Relaxed structures from a DFT study of interstitial H near the interface of nitrided SiO2 on the polar faces of 4H-SiC

They can include metastable forms and reference structures, such as a clean host or a free molecule. Learned potentials proposed many of the starting structures, and made any amorphous part.

A periodic cell (C166H7N26O124Si244, net moment 1 μB), relaxed in HSE06:
567
Lattice="10.6704 11.089 0 -11.524 11.089 0 -0.4669 -0.38 26.8402" pbc="T T T"
C -3.538 11.783 0.567
C 7.562 11.795 0.564
C 3.289 7.292 0.736
C 0.204 7.947 0.707
C 1.608 13.142 0.732
C -9.491 13.154 0.723
C 2.852 18.376 0.7
C -0.253 19.027 0.673
C -0.966 2.944 0.822
C -4.766 6.516 0.765
C -1.393 14.017 0.826
C 1.218 5.063 0.893
N -2.725 8.785 0.915
N 8.369 8.794 0.913
N -5.695 9.565 0.893
N 5.4 9.572 0.913
N -0.553 10.966 0.927
N 10.543 10.972 0.922
N -6.517 12.468 0.949
C 0.78 16.145 0.881
N -1.85 5.823 1.031
C 6.307 6.588 1.016
N -8.651 10.249 0.959
N 2.45 10.246 0.973
N 4.579 12.466 0.957
N -4.422 14.691 1.015
N 6.667 14.698 0.999
N -7.326 15.384 0.984
N 3.763 15.372 0.999
N -2.298 16.911 1.016
Si -6.077 7.853 1.301
Si -1.053 9.285 1.323
Si -3.997 10.004 1.28
Si 7.098 10.013 1.284
Si -1.796 12.215 1.336
Si 9.303 12.226 1.33
Si 1.555 19.637 1.331
Si -1.485 20.381 1.318
Si 0.768 3.335 1.445
Si -3.054 7.075 1.422
Si 5.012 7.872 1.354
Si 1.99 8.549 1.364
Si -6.961 10.76 1.384
Si 4.136 10.76 1.4
Si -9.947 11.416 1.377
Si 1.15 11.409 1.387
Si -4.842 12.992 1.378
Si 6.254 12.993 1.376
Si -7.759 13.688 1.379
Si 3.333 13.676 1.39
Si 0.34 14.415 1.444
Si -5.671 15.893 1.421
Si 2.513 16.603 1.444
Si -3.49 18.18 1.434
Si -2.323 4.137 1.456
Si 2.949 5.52 1.455
Si -0.161 6.25 1.491
Si -2.753 15.216 1.46
Si 5.412 15.866 1.458
Si -0.601 17.335 1.476
C -6.11 7.773 3.212
C -0.977 9.239 3.231
C -3.973 10.029 3.204
C 7.126 10.033 3.208
C -1.844 12.221 3.235
C 9.255 12.225 3.231
C 1.556 19.586 3.231
C -1.4 20.331 3.226
C 0.746 3.335 3.31
C -2.268 4.089 3.319
C 2.881 5.566 3.319
C -0.123 6.289 3.339
C -3.124 7.056 3.295
C 4.97 7.797 3.262
C 1.985 8.501 3.257
C -6.96 10.734 3.266
C 4.135 10.739 3.281
C -9.947 11.472 3.263
C 1.148 11.469 3.273
C -4.816 12.943 3.264
C 6.282 12.946 3.263
C -7.812 13.685 3.272
C 3.283 13.683 3.28
C 0.318 14.422 3.308
C -2.692 15.178 3.321
C -5.672 15.919 3.312
C 5.426 15.919 3.32
C 2.451 16.654 3.309
C -0.553 17.378 3.326
C -3.538 18.154 3.312
Si 0.298 1.607 3.898
Si 2.453 3.832 3.928
Si -0.552 4.562 3.937
Si -3.544 5.33 3.936
Si 4.583 6.068 3.925
Si 1.588 6.789 3.927
Si -1.413 7.539 3.921
Si -4.404 8.298 3.873
Si 6.693 8.302 3.886
Si -7.395 9.006 3.87
Si 3.695 9.018 3.905
Si 0.715 9.74 3.893
Si -2.265 10.486 3.863
Si 8.835 10.489 3.861
Si -5.252 11.23 3.894
Si 5.845 11.232 3.899
Si -8.239 11.964 3.902
Si 2.855 11.963 3.913
Si -0.131 12.694 3.901
Si -3.12 13.442 3.905
Si 7.978 13.443 3.906
Si -6.098 14.186 3.908
Si 4.997 14.18 3.914
Si 2.024 14.92 3.927
Si -0.978 15.651 3.935
Si -3.973 16.422 3.934
Si 4.152 17.153 3.918
Si 1.158 17.877 3.914
Si -1.834 18.632 3.925
Si 0.293 20.831 3.882
C 0.298 1.609 5.787
C 2.445 3.836 5.809
C -0.551 4.57 5.814
C -3.543 5.326 5.814
C 4.578 6.065 5.81
C 1.585 6.793 5.814
C -1.414 7.539 5.804
C -4.407 8.283 5.779
C 6.693 8.287 5.789
C -7.391 9.005 5.777
C 3.701 9.012 5.803
C 0.721 9.738 5.788
C -2.266 10.481 5.765
C 8.834 10.482 5.765
C -5.252 11.227 5.791
C 5.845 11.229 5.797
C -8.236 11.965 5.794
C 2.859 11.966 5.803
C -0.13 12.698 5.789
C -3.115 13.441 5.794
C 7.983 13.441 5.795
C -6.094 14.185 5.797
C 5.003 14.184 5.8
C 2.018 14.926 5.807
C -0.976 15.661 5.811
C -3.969 16.416 5.814
C 4.15 17.154 5.801
C 1.158 17.882 5.803
C -1.835 18.63 5.807
C 0.298 20.828 5.778
Si 0.734 3.336 6.415
Si -2.266 4.085 6.413
Si 2.875 5.565 6.423
Si -0.131 6.306 6.418
Si -3.122 7.051 6.424
Si -6.107 7.786 6.42
Si 4.991 7.787 6.428
Si 2.001 8.516 6.437
Si -0.984 9.259 6.419
Si -3.972 9.999 6.411
Si 7.127 10.001 6.416
Si -6.96 10.73 6.414
Si 4.137 10.734 6.428
Si -9.944 11.461 6.401
Si 1.151 11.461 6.407
Si -1.837 12.2 6.4
Si 9.261 12.2 6.4
Si -4.82 12.95 6.42
Si 6.278 12.95 6.425
Si -7.797 13.691 6.415
Si 3.299 13.692 6.419
Si 0.307 14.426 6.414
Si -2.693 15.175 6.41
Si -5.674 15.914 6.428
Si 5.423 15.914 6.427
Si 2.447 16.654 6.418
Si -0.556 17.395 6.416
Si -3.547 18.141 6.425
Si 1.578 19.604 6.424
Si -1.407 20.35 6.417
C -1.409 1.106 8.277
C 0.735 3.339 8.294
C -2.272 4.091 8.283
C -5.251 4.824 8.314
C 2.877 5.564 8.3
C -0.135 6.311 8.292
C -3.118 7.047 8.315
C -6.107 7.779 8.31
C 4.991 7.78 8.318
C -9.093 8.513 8.321
C 2.002 8.513 8.331
C -0.98 9.262 8.311
C -3.972 9.996 8.303
C 7.126 9.998 8.308
C -6.96 10.728 8.31
C 4.138 10.731 8.321
C -9.941 11.455 8.279
C 1.156 11.455 8.285
C -1.836 12.194 8.276
C -4.819 12.953 8.308
C 6.278 12.954 8.312
C -7.792 13.694 8.292
C 3.306 13.695 8.295
C 0.309 14.427 8.294
C -2.697 15.18 8.281
C -5.677 15.912 8.315
C 2.45 16.654 8.296
C -0.56 17.4 8.29
C -3.543 18.136 8.316
C -1.406 20.352 8.309
Si -1.006 2.839 8.866
Si -3.967 3.595 8.938
Si 1.163 5.098 8.891
Si -1.831 5.807 8.934
Si -4.826 6.548 8.944
Si -2.686 8.774 8.94
Si 8.412 8.775 8.941
Si -5.678 9.496 8.944
Si -11.641 10.986 8.934
Si -0.545 10.985 8.937
Si -3.539 11.719 8.933
Si 7.559 11.721 8.937
Si -6.528 12.456 8.936
Si 4.57 12.458 8.943
Si -9.489 13.169 8.885
Si 1.608 13.169 8.888
Si -1.432 13.928 8.865
Si -4.393 14.683 8.935
Si -7.38 15.418 8.949
Si 3.717 15.419 8.949
Si 0.737 16.187 8.889
Si -2.257 16.895 8.932
Si -5.252 17.637 8.946
Si -7.81 7.281 8.954
Si 3.287 7.281 8.96
Si 0.289 8.023 8.956
Si 5.419 9.497 8.95
Si -8.669 10.237 8.951
Si 2.428 10.238 8.959
Si -0.136 19.113 8.95
C -1.013 2.837 10.713
C 1.165 5.11 10.75
C -9.478 13.157 10.744
C 1.62 13.158 10.747
C -1.439 13.925 10.712
C 0.74 16.199 10.748
C -3.959 3.6 10.831
C -1.825 5.803 10.834
C -4.821 6.546 10.838
C -2.682 8.781 10.832
C -5.683 9.484 10.842
C 5.414 9.486 10.848
C -11.633 10.994 10.837
C -0.535 10.994 10.839
C -3.535 11.724 10.827
C 7.561 11.725 10.832
C -6.531 12.456 10.829
C 4.566 12.458 10.836
C -4.385 14.688 10.827
C -2.252 16.891 10.832
C -5.248 17.636 10.839
C -3.109 19.871 10.833
C -7.817 7.272 10.859
C 3.279 7.272 10.864
C 0.278 8.019 10.862
C -8.675 10.231 10.86
C 2.423 10.231 10.867
C -7.377 15.42 10.855
C 3.721 15.42 10.856
C -0.148 19.108 10.857
Si 0.732 3.336 11.139
Si 0.306 14.425 11.138
Si -1.388 1.146 11.434
Si -2.231 4.066 11.436
Si -3.106 7.05 11.433
Si -3.978 10.001 11.448
Si -1.815 12.235 11.433
Si -4.824 12.964 11.433
Si 6.273 12.965 11.44
Si -2.658 15.154 11.433
Si -3.533 18.139 11.432
Si -5.231 4.824 11.478
Si 2.843 5.542 11.488
Si -0.121 6.278 11.489
Si -6.111 7.752 11.489
Si 4.986 7.753 11.492
Si -9.112 8.497 11.479
Si 1.984 8.497 11.486
Si -0.98 9.283 11.474
Si 7.119 10.002 11.453
Si -6.957 10.727 11.453
Si 4.14 10.729 11.461
Si -9.935 11.486 11.497
Si 1.163 11.487 11.502
Si -7.82 13.691 11.455
Si 3.278 13.692 11.46
Si -5.658 15.913 11.475
Si 2.419 16.631 11.486
Si -0.547 17.367 11.484
Si -1.406 20.372 11.473
C 0.733 3.33 12.862
C 0.308 14.419 12.861
C -1.37 1.173 13.332
C -3.096 7.062 13.297
C -3.986 10.011 13.332
C 7.109 10.012 13.338
C -6.959 10.713 13.34
C 4.137 10.715 13.349
C -1.797 12.263 13.33
C -4.84 12.975 13.3
C 6.257 12.977 13.308
C -2.62 15.14 13.349
C -3.524 18.15 13.296
C -2.193 4.052 13.353
C -5.189 4.834 13.392
C 2.822 5.503 13.423
C -0.128 6.254 13.442
C -6.128 7.722 13.409
C 4.969 7.722 13.412
C -9.129 8.486 13.362
C 1.968 8.487 13.369
C -0.984 9.316 13.382
C -7.837 13.704 13.36
C 3.262 13.705 13.368
C -5.617 15.922 13.388
C 2.399 16.592 13.421
C -0.554 17.342 13.434
C -1.412 20.404 13.381
C -9.933 11.507 13.482
C 1.165 11.51 13.487
Si 0.359 1.842 13.884
Si -2.69 2.36 13.921
Si 2.21 3.737 13.876
Si -0.373 4.384 13.891
Si -3.429 5.335 13.919
Si -7.412 8.985 13.917
Si 3.684 8.985 13.923
Si -2.294 10.557 13.939
Si 8.802 10.557 13.941
Si -5.267 11.251 13.931
Si 5.828 11.254 13.941
Si -0.069 12.932 13.885
Si -3.118 13.448 13.918
Si 1.784 14.827 13.877
Si -0.8 15.473 13.887
Si -3.857 16.422 13.916
Si -1.844 18.673 13.948
Si 4.55 5.961 14.047
Si -1.418 7.588 13.954
Si -4.397 8.267 13.961
Si 6.7 8.265 13.964
Si -8.19 11.979 13.987
Si 2.908 11.981 13.999
Si -6.102 14.217 13.977
Si 4.995 14.22 13.988
Si -6.545 5.962 14.052
Si 1.567 6.736 14.08
Si -10.377 9.745 14.059
Si 0.719 9.747 14.062
Si 1.142 17.824 14.069
C 0.735 3.3 15.175
C 0.307 14.392 15.174
H -4.384 8.265 15.441
H 6.716 8.26 15.444
O -3.129 5.463 15.531
O -7.607 8.944 15.538
O 3.488 8.945 15.544
O -3.554 16.544 15.527
O -2.709 2.194 15.56
O -2.547 10.742 15.573
O 8.546 10.744 15.575
O -7.886 12.056 15.608
O 3.212 12.064 15.622
O -3.138 13.28 15.556
O 4.54 5.666 15.684
N -1.586 7.789 15.667
N -5.221 11.498 15.672
N 5.871 11.507 15.684
N -6.15 14.189 15.737
O 4.123 16.762 15.692
N -2.007 18.866 15.661
N 0.74 9.435 15.807
N 4.947 14.197 15.75
N 1.213 17.887 15.843
N 0.317 20.516 15.803
N 1.636 6.805 15.86
Si -3.604 11.845 16.182
Si 7.492 11.849 16.186
H 0.72 3.272 16.262
Si -8.96 8.438 16.273
Si 2.134 8.448 16.282
Si -6.468 12.548 16.265
Si 4.627 12.559 16.286
H 0.291 14.363 16.261
Si -2.1 6.331 16.425
Si -2.524 17.411 16.421
O -0.73 5.456 16.695
Si -0.611 8.789 16.693
Si -6.515 15.577 16.718
Si 4.59 15.587 16.733
O -1.154 16.536 16.692
Si -1.03 19.859 16.686
Si 0.615 6.27 17.175
Si 0.201 17.343 17.157
O -4.968 5.185 17.707
O -2.868 6.776 17.745
O 0.035 7.696 17.716
O -5.408 16.27 17.688
O -3.303 17.865 17.732
O -0.379 18.766 17.708
O -8.502 8.431 17.8
O 2.595 8.455 17.809
O -1.293 9.716 17.829
O -3.614 11.958 17.762
O 7.484 11.96 17.765
O -7.596 15.002 17.824
O 3.511 15.02 17.846
O -1.725 20.777 17.819
O -6.628 12.579 17.875
O 4.469 12.602 17.901
Si -4.215 6.358 18.517
Si -4.642 17.427 18.507
O 1.159 5.677 18.607
O 0.779 16.738 18.571
O -5.132 7.683 18.686
O 5.978 7.663 18.724
Si -7.525 13.647 18.722
O 0.273 0.658 18.833
Si 3.579 13.674 18.758
O -0.136 11.762 18.864
O -9.01 13.065 18.948
O 2.093 13.091 18.99
Si -1.069 10.482 19.23
Si -1.504 21.553 19.212
Si -8.629 8.848 19.337
Si 2.481 8.873 19.347
O -5.064 10.339 19.314
O 6.027 10.336 19.31
Si -3.896 11.467 19.265
Si 7.201 11.46 19.264
O -9.04 10.41 19.363
O 2.093 10.439 19.384
Si -9.805 11.823 19.561
Si 1.309 11.839 19.597
Si -5.562 8.842 19.732
Si 5.547 8.839 19.751
O -2.519 10.833 19.774
O 8.57 10.802 19.758
O -3.653 5.836 19.932
O -4.066 16.844 19.891
Si 0.682 6.41 20.017
O -7.152 8.78 19.971
O 3.957 8.77 19.986
O -1.351 17.22 20.014
Si 0.28 17.439 19.988
O -0.953 6.231 20.118
O 1.429 7.868 20.068
O -4.102 12.807 20.14
O 7.009 12.799 20.142
O 1.013 18.906 20.065
O -6.86 13.818 20.172
O 4.217 13.862 20.222
O -0.371 9.828 20.578
O -0.801 20.907 20.563
Si -2.285 5.516 20.736
Si -2.687 16.579 20.689
O -2.171 3.888 20.799
O -2.622 14.962 20.912
O -4.887 8.457 21.139
O 6.24 8.492 21.164
O 1.016 11.946 21.2
O -10.097 11.954 21.162
Si -3.164 2.713 21.32
O 1.198 5.728 21.393
Si -3.629 13.768 21.364
O 0.743 16.745 21.385
Si -6.421 13.603 21.703
Si 4.716 13.687 21.744
Si -10.884 10.686 21.826
Si 0.223 10.673 21.854
O -5.023 14.403 21.926
O 6.132 14.465 21.884
O 7.597 10.515 22.14
O -6.077 12.079 22.149
O -2.845 17.32 22.107
O -2.515 6.064 22.229
O -3.466 10.385 22.168
O 5.033 12.153 22.182
O -2.409 1.892 22.498
Si -4.471 9.178 22.504
Si 6.668 9.26 22.502
O -2.893 12.895 22.515
O -7.66 14.034 22.629
O 3.571 14.196 22.747
O -0.564 0.07 22.768
O -9.838 9.921 22.8
O 1.264 9.892 22.826
O -0.986 11.142 22.793
Si 1.309 5.773 22.997
Si -2.547 11.394 23.017
Si 8.56 11.472 23.003
Si 0.842 16.845 22.99
O -5.743 9.771 23.293
O 5.385 9.807 23.309
O -5.188 16.988 23.279
Si -3.765 17.757 23.327
O 1.74 4.285 23.424
O -3.734 8.113 23.418
O 7.518 8.249 23.399
Si -3.353 6.563 23.494
O 2.443 6.811 23.498
O 1.407 15.438 23.514
O 1.872 17.991 23.459
Si -6.225 11.282 23.551
Si 4.883 11.318 23.56
O -4.694 5.678 23.694
O -0.552 17.162 23.744
O -0.049 6.159 23.773
Si 3.098 3.574 23.89
O -7.782 11.267 23.897
O 3.32 11.274 23.87
Si 2.756 14.731 24.024
Si -9.066 10.346 24.166
Si 2.078 10.307 24.174
O 4.139 4.653 24.465
Si 5.347 5.698 24.546
O -2.903 11.074 24.581
O 8.198 11.14 24.562
O -6.538 7.29 24.668
O -2.982 17.45 24.713
Si -5.815 5.847 24.834
O -2.441 6.511 24.806
O 4.689 7.167 24.823
Si 3.089 7.445 24.834
Si -8.13 7.502 24.792
O -5.373 11.937 24.783
O 5.717 11.97 24.805
O 3.76 15.752 24.775
O -8.561 9.032 24.931
O 2.673 8.994 24.888
O -8.911 13.619 25.025
Si -0.948 6.056 25.114
O -10.014 11.215 25.134
O 2.214 13.604 25.051
Si -1.449 17.091 25.085
O -0.068 2.143 25.232
O 1.139 11.177 25.161
O -0.468 13.207 25.238
O -2.826 2.385 25.377
O -3.237 13.422 25.368
O -1.083 4.472 25.482
Si -3.919 11.929 25.528
Si 7.181 11.971 25.53
O -1.551 15.521 25.494
Si 1.416 1.647 25.685
Si 1.018 12.707 25.694
O -5.239 16.171 25.707
H -4.308 16.417 25.657
Si -1.358 2.919 25.846
Si -1.777 13.957 25.849
O 2.094 17.79 26.139
O -0.835 18.22 26.114
O -5.007 5.874 26.224
O 2.552 6.702 26.175
O -0.297 7.15 26.154
H 0.796 4.69 26.645
H 0.357 15.769 26.633
